Relaxed structures from a DFT study of interstitial Cu at the I3 (T2) stacking fault on (0001) in Si (P63/mmc)

They can include metastable forms, forms that only their symmetry keeps from distorting, and reference structures, such as a clean host or a free molecule. Many lattices were held, and may come from another functional. Learned potentials proposed many of the starting structures, and made any amorphous part.

A periodic cell with the fault and a point defect at one site (1 Cu and 240 Si atoms, charge +1), relaxed in r2SCAN:
241
Lattice="11.487 -6.632 0 0 13.264 0 0 0 31.6319" pbc="T T T"
Si 5.745 -3.316 0.024
Si 9.573 -3.315 0.024
Si 0 0 0.024
Si 3.83 0 0.024
Si 7.659 0 0.024
Si 1.915 3.317 0.024
Si 5.744 3.317 0.024
Si 9.574 3.317 0.024
Si 0.001 6.632 0.024
Si 3.83 6.632 0.024
Si 7.659 6.632 0.024
Si 1.915 9.948 0.024
Si 5.745 -3.316 2.391
Si 9.572 -3.315 2.391
Si 0 0 2.391
Si 3.829 0 2.391
Si 7.659 0 2.391
Si 1.915 3.317 2.391
Si 5.744 3.317 2.391
Si 9.573 3.317 2.391
Si 0 6.632 2.391
Si 3.829 6.632 2.391
Si 7.658 6.632 2.391
Si 1.914 9.948 2.391
Si 7.659 -4.421 3.187
Si 1.915 -1.105 3.187
Si 5.744 -1.105 3.187
Si 9.574 -1.105 3.187
Si 0 2.212 3.185
Si 3.829 2.212 3.187
Si 7.659 2.212 3.185
Si 1.915 5.528 3.187
Si 5.744 5.528 3.187
Si 9.572 5.527 3.187
Si 0 8.843 3.187
Si 3.83 8.842 3.185
Si 7.66 -4.422 5.554
Si 11.484 -4.419 5.552
Si 1.913 -1.105 5.554
Si 5.745 -1.105 5.554
Si 9.574 -1.105 5.554
Si 3.829 2.213 5.554
Si 7.66 2.213 5.551
Si 11.485 2.21 5.554
Si 1.914 5.53 5.554
Si 5.744 5.53 5.554
Si 9.57 5.527 5.554
Si 3.829 8.841 5.551
Si 11.484 -6.63 6.346
Si 3.829 0.001 6.347
Si 7.661 0.002 6.346
Si 1.911 3.319 6.345
Si 5.746 3.319 6.345
Si 1.914 9.945 6.346
Si 5.743 9.945 6.346
Si 9.571 -3.315 6.354
Si 9.573 3.317 6.354
Si -0.001 6.633 6.355
Si 3.829 6.632 6.354
Si 7.658 6.633 6.355
Si 9.571 -3.315 8.723
Si 3.828 0.001 8.715
Si 7.665 0.004 8.711
Si 1.907 3.323 8.711
Si 5.749 3.323 8.711
Si 9.572 3.317 8.722
Si -0.001 6.633 8.723
Si 3.828 6.633 8.722
Si 7.657 6.633 8.723
Si 11.477 6.636 8.711
Si 1.912 9.94 8.711
Si 5.744 9.94 8.711
Si 7.658 -4.421 9.521
Si 5.753 -1.11 9.488
Si 9.573 -1.104 9.521
Si 0 2.212 9.517
Si 3.828 2.224 9.488
Si 7.656 2.211 9.517
Si 11.486 2.211 9.521
Si 1.914 5.529 9.52
Si 5.743 5.529 9.52
Si 9.571 5.528 9.521
Si 3.828 8.845 9.517
Si 1.903 12.154 9.488
Si 7.657 -4.421 11.892
Si 11.484 -4.418 11.888
Si 5.775 -1.122 11.851
Si 9.573 -1.103 11.892
Si 3.828 2.25 11.85
Si 7.659 2.214 11.888
Si 1.912 5.529 11.892
Si 5.744 5.529 11.892
Si 9.569 5.529 11.892
Si -0.001 8.843 11.892
Si 3.828 8.842 11.888
Si 1.88 12.141 11.85
Si 3.827 0.001 12.488
Si 11.483 -6.627 12.686
Si 9.57 -3.314 12.685
Si 7.658 0.005 12.686
Si 1.909 3.317 12.685
Si 5.746 3.317 12.685
Si 9.572 3.318 12.686
Si -0.001 6.634 12.689
Si 3.828 6.632 12.686
Si 7.656 6.634 12.689
Si 1.916 9.946 12.686
Si 5.739 9.947 12.686
Si 3.829 0.003 14.786
Si 5.756 -3.311 15.042
Si 9.579 -3.318 15.036
Si 7.661 -0.01 15.041
Si 1.923 3.329 15.041
Si 5.734 3.328 15.041
Si 9.564 3.314 15.036
Si -0.001 6.635 15.039
Si 3.829 6.643 15.036
Si 7.658 6.635 15.039
Si 11.482 6.621 15.041
Si 1.901 9.953 15.041
Si 9.574 -5.525 15.838
Si 3.828 -2.194 15.792
Si 7.668 -2.214 15.839
Si 1.924 1.102 15.792
Si 5.73 1.101 15.792
Si 9.569 1.107 15.838
Si 0.001 4.423 15.838
Si 3.828 4.436 15.839
Si 7.655 4.423 15.838
Si 11.476 4.417 15.839
Si 1.914 7.742 15.838
Si 5.743 7.742 15.838
Cu 3.818 0.008 17.024
Si 9.574 -5.525 18.209
Si 7.668 -2.215 18.208
Si 9.569 1.107 18.209
Si 0.001 4.423 18.209
Si 3.829 4.436 18.208
Si 7.655 4.423 18.209
Si 11.476 4.417 18.208
Si 1.914 7.742 18.209
Si 5.743 7.742 18.209
Si 3.828 -2.194 18.255
Si 1.923 1.102 18.255
Si 5.731 1.101 18.254
Si 5.756 -3.311 19.005
Si 9.58 -3.318 19.011
Si 7.661 -0.01 19.006
Si 1.923 3.329 19.006
Si 5.734 3.328 19.006
Si 9.565 3.314 19.012
Si -0.001 6.635 19.008
Si 3.829 6.643 19.011
Si 7.658 6.635 19.008
Si 11.482 6.621 19.006
Si 1.902 9.953 19.006
Si 3.829 0.003 19.262
Si 11.485 -6.627 21.361
Si 9.572 -3.313 21.361
Si 7.659 0.005 21.361
Si 1.911 3.317 21.361
Si 5.748 3.317 21.361
Si 9.574 3.318 21.362
Si 0 6.634 21.358
Si 3.829 6.632 21.361
Si 7.658 6.634 21.358
Si 1.917 9.946 21.361
Si 5.741 9.947 21.361
Si 3.829 0.002 21.559
Si 7.658 -4.421 22.155
Si 11.485 -4.418 22.159
Si 5.776 -1.122 22.196
Si 9.574 -1.103 22.155
Si 7.66 2.214 22.159
Si 3.829 2.25 22.197
Si 1.914 5.529 22.155
Si 5.745 5.529 22.155
Si 9.571 5.529 22.155
Si 0 8.843 22.155
Si 3.829 8.842 22.159
Si 1.882 12.141 22.197
Si 7.66 -4.42 24.526
Si 9.575 -1.104 24.526
Si 0.002 2.212 24.53
Si 7.658 2.212 24.53
Si 1.916 5.529 24.526
Si 5.745 5.529 24.526
Si 9.573 5.528 24.526
Si 0.001 8.843 24.526
Si 3.83 8.845 24.53
Si 5.756 -1.11 24.559
Si 3.83 2.225 24.559
Si 1.905 12.154 24.559
Si 11.479 -6.628 25.336
Si 9.573 -3.315 25.324
Si 3.83 0.001 25.332
Si 7.668 0.004 25.336
Si 1.909 3.323 25.336
Si 5.751 3.323 25.336
Si 9.574 3.317 25.324
Si 0.001 6.633 25.323
Si 3.83 6.633 25.325
Si 7.659 6.633 25.323
Si 1.914 9.941 25.336
Si 5.746 9.941 25.336
Si 11.485 -6.629 27.701
Si 9.573 -3.315 27.693
Si 3.83 0.001 27.699
Si 7.662 0.003 27.701
Si 1.913 3.319 27.702
Si 5.748 3.319 27.701
Si 9.574 3.317 27.693
Si 0.001 6.633 27.692
Si 3.83 6.632 27.693
Si 7.659 6.633 27.692
Si 1.916 9.945 27.701
Si 5.745 9.945 27.701
Si 7.661 -4.422 28.492
Si 11.486 -4.419 28.495
Si 1.915 -1.105 28.492
Si 5.746 -1.105 28.492
Si 9.576 -1.105 28.492
Si 3.83 2.213 28.493
Si 7.662 2.213 28.495
Si 1.915 5.53 28.493
Si 5.745 5.53 28.493
Si 9.572 5.527 28.492
Si 0 8.842 28.492
Si 3.831 8.841 28.495
Si 7.66 -4.421 30.86
Si 1.915 -1.105 30.86
Si 5.745 -1.105 30.86
Si 9.574 -1.105 30.86
Si 0 2.212 30.862
Si 3.83 2.212 30.86
Si 7.66 2.212 30.862
Si 1.915 5.528 30.86
Si 5.745 5.528 30.86
Si 9.573 5.527 30.86
Si 0 8.843 30.86
Si 3.83 8.842 30.862

A periodic cell with the fault and a point defect at one site (1 Cu and 240 Si atoms, charge +1), relaxed in r2SCAN:
241
Lattice="11.487 -6.632 0 0 13.264 0 0 0 31.6319" pbc="T T T"
Si 9.572 -3.317 0.025
Si 3.829 -0.001 0.025
Si 7.659 -0.001 0.026
Si 1.914 3.315 0.025
Si 5.744 3.315 0.025
Si 9.573 3.315 0.025
Si 0 6.631 0.025
Si 3.829 6.632 0.026
Si 7.659 6.632 0.025
Si 1.914 9.947 0.025
Si 5.744 9.947 0.025
Si 0 13.263 0.026
Si 9.572 -3.317 2.394
Si 3.829 -0.001 2.393
Si 7.658 -0.002 2.394
Si 1.914 3.314 2.393
Si 5.743 3.314 2.393
Si 9.573 3.315 2.394
Si 0 6.631 2.394
Si 3.829 6.63 2.394
Si 7.658 6.631 2.394
Si 1.914 9.946 2.393
Si 5.743 9.946 2.394
Si 0 13.262 2.394
Si 5.744 -1.107 3.19
Si 9.573 -1.107 3.19
Si 0 2.209 3.19
Si 3.829 2.209 3.19
Si 7.658 2.209 3.19
Si 1.915 5.525 3.19
Si 5.744 5.525 3.19
Si 9.573 5.525 3.191
Si 0 8.841 3.191
Si 3.829 8.841 3.19
Si 7.658 8.841 3.191
Si 1.915 12.157 3.19
Si 5.743 -1.107 5.559
Si 9.572 -1.107 5.559
Si 0 2.209 5.559
Si 3.829 2.209 5.559
Si 7.658 2.209 5.559
Si 1.914 5.525 5.559
Si 5.743 5.525 5.559
Si 9.572 5.525 5.559
Si 0 8.841 5.559
Si 3.829 8.841 5.559
Si 7.658 8.841 5.559
Si 1.914 12.157 5.559
Si 9.572 -3.317 6.356
Si 3.829 -0.001 6.356
Si 7.657 -0.001 6.355
Si 1.914 3.314 6.356
Si 5.743 3.314 6.356
Si 9.572 3.315 6.356
Si -0.001 6.63 6.355
Si 3.829 6.63 6.355
Si 7.658 6.63 6.356
Si 1.914 9.947 6.355
Si 5.743 9.947 6.355
Si 0 13.262 6.355
Si 9.572 -3.317 8.724
Si -0.001 -0.001 8.723
Si 3.828 -0.001 8.724
Si 7.657 -0.001 8.723
Si 1.914 3.315 8.724
Si 5.743 3.315 8.724
Si 9.571 3.316 8.724
Si -0.001 6.631 8.723
Si 3.828 6.631 8.723
Si 7.658 6.631 8.724
Si 1.914 9.947 8.723
Si 5.742 9.947 8.723
Si 7.657 -4.422 9.519
Si 1.914 -1.106 9.52
Si 5.743 -1.106 9.52
Si 9.571 -1.106 9.521
Si -0.001 2.21 9.52
Si 3.828 2.21 9.521
Si 7.657 2.21 9.52
Si 1.914 5.526 9.52
Si 5.743 5.526 9.52
Si 9.572 5.526 9.521
Si -0.001 8.842 9.519
Si 3.828 8.841 9.521
Si 7.657 -4.421 11.888
Si 11.485 -4.421 11.89
Si 1.913 -1.106 11.89
Si 5.744 -1.106 11.89
Si 9.571 -1.104 11.891
Si 3.828 2.211 11.891
Si 7.658 2.211 11.89
Si 1.914 5.528 11.89
Si 5.743 5.528 11.89
Si 9.573 5.528 11.891
Si -0.001 8.843 11.887
Si 3.828 8.842 11.891
Si 5.743 -3.317 12.681
Si 9.57 -3.316 12.681
Si 0 0.001 12.685
Si 3.828 -0.001 12.68
Si 7.656 0.001 12.685
Si 11.485 0.001 12.681
Si 1.912 3.317 12.68
Si 5.744 3.317 12.681
Si 9.572 3.317 12.682
Si 3.828 6.631 12.685
Si 7.658 6.633 12.682
Si 1.913 9.947 12.681
Si 5.747 -3.317 15.031
Si 9.568 -3.315 15.031
Si -0.001 0.002 15.037
Si 3.829 0 15.031
Si 7.659 0.002 15.037
Si 11.486 0.007 15.031
Si 1.912 3.319 15.031
Si 5.745 3.319 15.031
Si 9.576 3.317 15.032
Si 3.829 6.635 15.037
Si 7.659 6.638 15.032
Si 1.911 9.947 15.031
Si 9.573 -5.524 15.829
Si 7.656 -2.209 15.829
Si 11.482 -2.206 15.814
Si 1.919 1.11 15.82
Si 5.739 1.109 15.82
Si 9.571 1.109 15.829
Si 3.829 4.418 15.821
Si 7.661 4.426 15.817
Si 1.913 7.738 15.829
Si 5.744 7.738 15.829
Si 0.001 11.055 15.829
Si 3.828 11.05 15.815
Si 9.575 -5.522 18.2
Si 7.652 -2.207 18.2
Si 11.433 -2.179 18.182
Si 1.901 1.101 18.193
Si 5.755 1.098 18.194
Si 9.569 1.112 18.2
Si 3.826 4.438 18.194
Si 7.7 4.449 18.185
Si 1.913 7.734 18.2
Si 5.744 7.736 18.2
Si 3.826 10.999 18.183
Si 0.002 11.057 18.2
Si 9.557 -3.318 19.008
Si 3.83 -0.062 18.979
Si 7.665 -0.002 19.011
Si 11.482 0.015 19.008
Si 5.791 3.345 18.982
Si 9.582 3.316 19.008
Si 1.854 3.353 18.977
Si 3.829 6.643 19.011
Si 7.661 6.645 19.008
Si 11.48 6.63 19.011
Si 1.903 9.94 19.008
Si 5.75 9.941 19.008
Cu 3.802 2.208 19.824
Si 5.743 -3.315 21.357
Si 9.571 -3.313 21.357
Si 3.83 -0.013 21.368
Si 7.665 -0.001 21.357
Si 1.902 3.326 21.368
Si 5.754 3.324 21.369
Si 9.573 3.319 21.357
Si -0.001 6.635 21.357
Si 3.83 6.642 21.357
Si 7.659 6.634 21.357
Si 11.481 6.631 21.357
Si 1.914 9.949 21.357
Si 7.658 -4.419 22.156
Si 11.48 -4.428 22.155
Si 5.757 -1.105 22.155
Si 9.577 -1.105 22.158
Si 3.83 2.212 22.233
Si 7.666 2.204 22.155
Si 1.92 5.541 22.155
Si 5.739 5.54 22.155
Si 9.569 5.527 22.158
Si 0 8.845 22.156
Si 3.829 8.85 22.158
Si 1.903 12.159 22.155
Si 7.658 -4.419 24.525
Si 11.484 -4.422 24.525
Si 5.748 -1.105 24.526
Si 9.574 -1.104 24.527
Si 7.661 2.21 24.526
Si 1.916 5.532 24.526
Si 5.743 5.532 24.526
Si 9.572 5.528 24.527
Si 0 8.844 24.526
Si 3.829 8.846 24.527
Si 1.911 12.159 24.526
Si 3.828 2.212 24.596
Si 11.486 -6.631 25.326
Si 5.744 -3.316 25.325
Si 9.571 -3.314 25.325
Si 3.829 -0.015 25.333
Si 7.66 0.001 25.327
Si 1.9 3.326 25.333
Si 5.757 3.325 25.333
Si 9.574 3.318 25.325
Si 0 6.635 25.325
Si 3.829 6.636 25.327
Si 7.659 6.635 25.325
Si 1.914 9.948 25.325
Si 5.744 -3.316 27.693
Si 9.572 -3.316 27.693
Si 0 0 27.694
Si 3.829 -0.003 27.701
Si 7.658 0 27.695
Si 1.912 3.318 27.701
Si 5.746 3.318 27.701
Si 9.573 3.316 27.693
Si 0 6.633 27.693
Si 3.829 6.633 27.695
Si 7.658 6.633 27.693
Si 1.914 9.948 27.693
Si 7.658 -4.421 28.491
Si 11.485 -4.422 28.493
Si 5.746 -1.107 28.493
Si 9.574 -1.105 28.491
Si 3.829 2.211 28.491
Si 7.661 2.21 28.493
Si 1.915 5.53 28.494
Si 5.744 5.53 28.493
Si 9.572 5.527 28.491
Si 0 8.843 28.491
Si 3.829 8.844 28.491
Si 1.913 12.157 28.493
Si 7.658 -4.422 30.86
Si 5.744 -1.107 30.861
Si 9.573 -1.106 30.86
Si 0 2.21 30.861
Si 3.829 2.21 30.86
Si 7.659 2.21 30.861
Si 1.915 5.527 30.861
Si 5.744 5.527 30.861
Si 9.573 5.526 30.86
Si 0 8.842 30.86
Si 3.829 8.842 30.86
Si 1.914 12.157 30.861

A periodic cell with the fault and a point defect at one site (1 Cu and 240 Si atoms, charge +1), relaxed in r2SCAN:
241
Lattice="11.487 -6.632 0 0 13.264 0 0 0 31.6319" pbc="T T T"
Si 3.912 -0.049 0.047
Si 7.664 0.003 0.03
Si 11.48 0.003 0.03
Si 9.571 3.308 0.03
Si 1.913 3.413 0.047
Si 3.835 6.636 0.03
Si 7.651 6.635 0.03
Si 11.403 6.584 0.047
Si 5.743 9.941 0.03
Si 9.526 -3.29 0.062
Si 5.788 3.342 0.062
Si 1.913 9.895 0.062
Si 5.744 -3.317 2.399
Si 9.566 -3.313 2.421
Si 3.841 -0.009 2.414
Si 7.659 -0.001 2.398
Si 1.914 3.33 2.414
Si 5.749 3.319 2.421
Si 9.571 3.315 2.398
Si 0 6.632 2.398
Si 3.829 6.632 2.398
Si 7.657 6.631 2.398
Si 11.473 6.624 2.414
Si 1.914 9.94 2.421
Si 5.755 -1.113 3.21
Si 9.573 -1.099 3.205
Si -0.001 2.21 3.196
Si 3.83 2.21 3.196
Si 7.663 2.206 3.205
Si 11.481 2.208 3.205
Si 1.915 5.54 3.21
Si 5.742 5.532 3.205
Si 9.56 5.519 3.21
Si 3.835 8.84 3.205
Si 7.653 8.838 3.205
Si 1.914 12.157 3.196
Si 1.914 -1.105 5.567
Si 5.746 -1.107 5.576
Si 9.573 -1.104 5.573
Si 0 2.21 5.567
Si 3.828 2.21 5.567
Si 7.659 2.209 5.573
Si 11.485 2.209 5.573
Si 1.914 5.529 5.576
Si 5.743 5.528 5.573
Si 9.569 5.524 5.576
Si 3.831 8.841 5.573
Si 7.656 8.841 5.573
Si 9.572 -3.316 6.365
Si 3.829 -0.001 6.365
Si 7.659 0 6.372
Si 1.914 3.316 6.366
Si 5.743 3.315 6.365
Si 9.572 3.314 6.372
Si -0.001 6.632 6.372
Si 3.83 6.632 6.372
Si 7.656 6.632 6.372
Si 1.914 9.947 6.365
Si 5.743 9.946 6.372
Si -0.001 13.263 6.366
Si 5.743 -3.316 8.739
Si 9.573 -3.316 8.734
Si 0 0 8.734
Si 3.829 0 8.734
Si 7.658 0 8.739
Si 1.914 3.316 8.734
Si 5.743 3.316 8.734
Si 9.572 3.316 8.739
Si 0 6.632 8.739
Si 3.829 6.632 8.739
Si 7.657 6.632 8.739
Si 1.914 9.948 8.734
Si 7.659 -4.421 9.533
Si 1.915 -1.105 9.531
Si 5.743 -1.105 9.533
Si 9.573 -1.106 9.534
Si 0 2.211 9.531
Si 3.829 2.211 9.531
Si 7.657 2.211 9.533
Si 1.914 5.526 9.533
Si 5.743 5.526 9.533
Si 9.573 5.527 9.533
Si 0.001 8.843 9.533
Si 3.828 8.843 9.533
Si 7.658 -4.42 11.903
Si 1.914 -1.104 11.901
Si 5.743 -1.104 11.903
Si 9.572 -1.105 11.903
Si 0 2.212 11.901
Si 3.829 2.211 11.901
Si 7.657 2.212 11.903
Si 1.914 5.527 11.903
Si 5.743 5.527 11.903
Si 9.573 5.528 11.902
Si 0 8.844 11.903
Si 3.829 8.844 11.903
Si 5.743 -3.315 12.694
Si 9.573 -3.315 12.694
Si 0 0.001 12.694
Si 3.828 0.001 12.693
Si 7.658 0.001 12.694
Si 1.914 3.316 12.694
Si 5.743 3.317 12.694
Si 9.572 3.317 12.694
Si 0 6.633 12.694
Si 3.829 6.633 12.694
Si 7.658 6.633 12.694
Si 1.914 9.949 12.694
Si 5.744 -3.314 15.044
Si 9.573 -3.314 15.044
Si 0 0.002 15.044
Si 3.829 0.002 15.043
Si 7.658 0.002 15.044
Si 1.915 3.318 15.044
Si 5.743 3.317 15.044
Si 9.573 3.318 15.044
Si 0 6.634 15.044
Si 3.829 6.634 15.044
Si 7.658 6.634 15.044
Si 1.915 9.95 15.044
Si 9.573 -5.525 15.835
Si 3.829 -2.209 15.835
Si 7.658 -2.209 15.835
Si 1.914 1.107 15.836
Si 5.743 1.107 15.835
Si 9.572 1.107 15.836
Si 0 4.423 15.835
Si 3.829 4.423 15.835
Si 7.658 4.423 15.835
Si 1.914 7.74 15.835
Si 5.744 7.739 15.836
Si 0 11.055 15.835
Si 9.573 -5.525 18.206
Si 3.829 -2.208 18.206
Si 7.658 -2.209 18.206
Si 1.914 1.107 18.207
Si 5.743 1.107 18.206
Si 9.572 1.107 18.207
Si 0 4.423 18.206
Si 3.829 4.423 18.206
Si 7.657 4.423 18.206
Si 1.914 7.74 18.206
Si 5.743 7.739 18.207
Si 0 11.056 18.206
Si 5.743 -3.314 18.997
Si 9.573 -3.315 18.998
Si 0 0.002 18.999
Si 3.829 0.002 18.999
Si 7.658 0.001 18.997
Si 1.915 3.318 18.999
Si 5.743 3.317 18.997
Si 9.573 3.318 18.997
Si 0.001 6.634 18.997
Si 3.828 6.633 18.997
Si 7.658 6.633 18.997
Si 1.915 9.951 18.997
Si 5.742 -3.314 21.347
Si 9.572 -3.315 21.348
Si -0.001 0.001 21.349
Si 3.828 0.001 21.349
Si 7.656 0.001 21.347
Si 1.914 3.317 21.349
Si 5.742 3.317 21.347
Si 9.572 3.318 21.347
Si 0 6.632 21.347
Si 3.828 6.632 21.347
Si 7.658 6.633 21.347
Si 1.914 9.949 21.347
Si 7.657 -4.42 22.137
Si 1.914 -1.104 22.141
Si 5.742 -1.104 22.142
Si 9.572 -1.104 22.137
Si 0 2.212 22.141
Si 3.828 2.212 22.141
Si 7.658 2.212 22.137
Si 1.914 5.527 22.142
Si 5.743 5.528 22.137
Si 9.572 5.528 22.142
Si 0 8.843 22.137
Si 3.829 8.843 22.137
Si 7.656 -4.421 24.506
Si 1.914 -1.105 24.512
Si 5.743 -1.105 24.512
Si 9.572 -1.103 24.506
Si -0.001 2.211 24.512
Si 3.829 2.211 24.512
Si 7.658 2.211 24.506
Si 11.486 2.21 24.506
Si 1.914 5.527 24.513
Si 5.743 5.528 24.506
Si 9.572 5.527 24.512
Si 3.83 8.842 24.506
Si 9.569 -3.314 25.301
Si 0 0 25.31
Si 3.827 0 25.31
Si 7.659 0.002 25.305
Si 11.485 0.001 25.305
Si 1.913 3.315 25.31
Si 5.745 3.318 25.301
Si 9.572 3.314 25.305
Si 3.83 6.633 25.304
Si 7.656 6.634 25.305
Si 1.914 9.945 25.301
Si 5.742 9.947 25.305
Si 9.56 -3.309 27.667
Si 3.829 -0.001 27.681
Si 7.662 0.004 27.672
Si 11.481 0.002 27.672
Si 1.914 3.317 27.681
Si 5.754 3.323 27.667
Si 9.572 3.309 27.672
Si 3.834 6.634 27.672
Si 7.652 6.636 27.672
Si 11.485 6.631 27.681
Si 1.914 9.934 27.667
Si 5.742 9.942 27.672
Si 7.657 -4.421 28.479
Si 11.474 -4.414 28.463
Si 5.749 -1.109 28.455
Si 9.571 -1.105 28.478
Si 3.841 2.218 28.463
Si 7.658 2.211 28.478
Si 1.914 5.534 28.455
Si 5.744 5.527 28.478
Si 9.565 5.523 28.455
Si -0.001 8.842 28.478
Si 3.829 8.842 28.478
Si 1.914 12.144 28.463
Si 11.404 -4.373 30.83
Si 5.79 -1.132 30.815
Si 9.573 -1.099 30.847
Si 7.663 2.207 30.847
Si 11.48 2.207 30.848
Si 3.91 2.258 30.829
Si 5.743 5.533 30.847
Si 9.526 5.5 30.815
Si 1.915 5.581 30.815
Si 3.835 8.84 30.847
Si 7.651 8.839 30.848
Si 1.914 12.063 30.83
Cu 1.914 1.105 31.268
